ZrPtZn (Cmcm)

ZrPtZn was built from HfPtZn (Cmcm; itself a constructed crystal) by replacing Hf by Zr.

Method
Our DFT code relaxed the cell in r2SCAN, with our DFT code's soft PAW datasets, plane waves to 500 eV, Gaussian smearing of 0.1 eV. A copy was also relaxed with the hybrid HSE06 (our DFT code).

Computing times, on virtual CPUs of a shared AMD EPYC server
Method | k-points | One run
r2SCAN (our DFT code) | 9×9×7 | 64 s on 1 CPU
rMS-RPBEl (VASP) | 9×9×7 | not given
r2SCAN+D3(BJ)+SOC (our DFT code) | 9×9×7 | 3.1 min on 2 CPUs
HSE06 (our DFT code) | 7×7×6 | 77 s on 4 CPUs
HSE03 (our DFT code) | 7×7×6 | 75 s on 4 CPUs
One run is the wall time to compute the 6-atom cell from scratch, at fixed geometry with those k-points, plus any analysis of its bands, orbitals and charges, which differs between methods.

The plasma energy is the unscreened one, from the bands' slopes on the Fermi surface, which was sampled on a fine grid of its own, and not on the k-mesh. It is not the plasmon's energy, which is shifted by transitions between bands. Among metals that have been measured, Drude fits to optical data mostly come within 10% of such values for simple and noble metals. They are up to about 40% lower for transition metals and their compounds, and lower still for strongly correlated ones. The mean over directions is a root mean square. Spin-orbit coupling can matter with Pt: in tests on metals with 5d elements, it lowered the plasma energy by 5% typically and 17% at most. The resistivity is only the part that phonons cause in a perfect, ordered crystal, by the Boltzmann equation with harmonic phonons and no thermal expansion. In tests, half of 74 compounds measured 1.1 to 2 times r2SCAN's value, or 1.2 to 2.1 times PBEsol's, in part from their defects. A quarter measured more, carbides often several times as much, and a few about a third less than was computed. Spin-orbit coupling is left out, and can matter with Pt: in tests with Ta, W, Re, Ir and Pt, leaving it out put the resistivity 4 to 36% low. The mean over directions is the inverse of the mean conductivity, and is near a polycrystal's value. HSE06 tends to make a metal's bands too wide and its moments too large, so a GGA is often nearer to measurement.

Structure
The crystal is orthorhombic (Cmcm). Its primitive cell in extended XYZ format, in Å:
6
Lattice="2.1581 -4.5679 0 2.1581 4.5679 0 0 0 5.2879" pbc="T T T"
Zn 0 0 0
Zn 0 0 2.644
Zr 2.158 -1.853 1.322
Zr 2.158 1.853 3.966
Pt 2.158 0.988 1.322
Pt 2.158 -0.988 3.966

Properties
Property | Method and value
Formation energy (eV/atom) | r2SCAN gives −0.917, HSE06 gives −0.966
Volume per atom (Å³) | r2SCAN gives 17.38, HSE06 gives 17.42
Resistivity from phonons at 300 K (mean over directions), in μΩ cm | r2SCAN gives 39.2
Drude plasma energy (mean over directions), in eV | r2SCAN gives 4.41

It has no band gap in r2SCAN. It has none in HSE06 or HSE03 either. Local-orbital vdW-DF2 in the program SIESTA disagrees on the volume per atom, giving 18.94 Å³.

Stability
At 0 K, r2SCAN finds no imaginary vibration in a supercell of 108 atoms.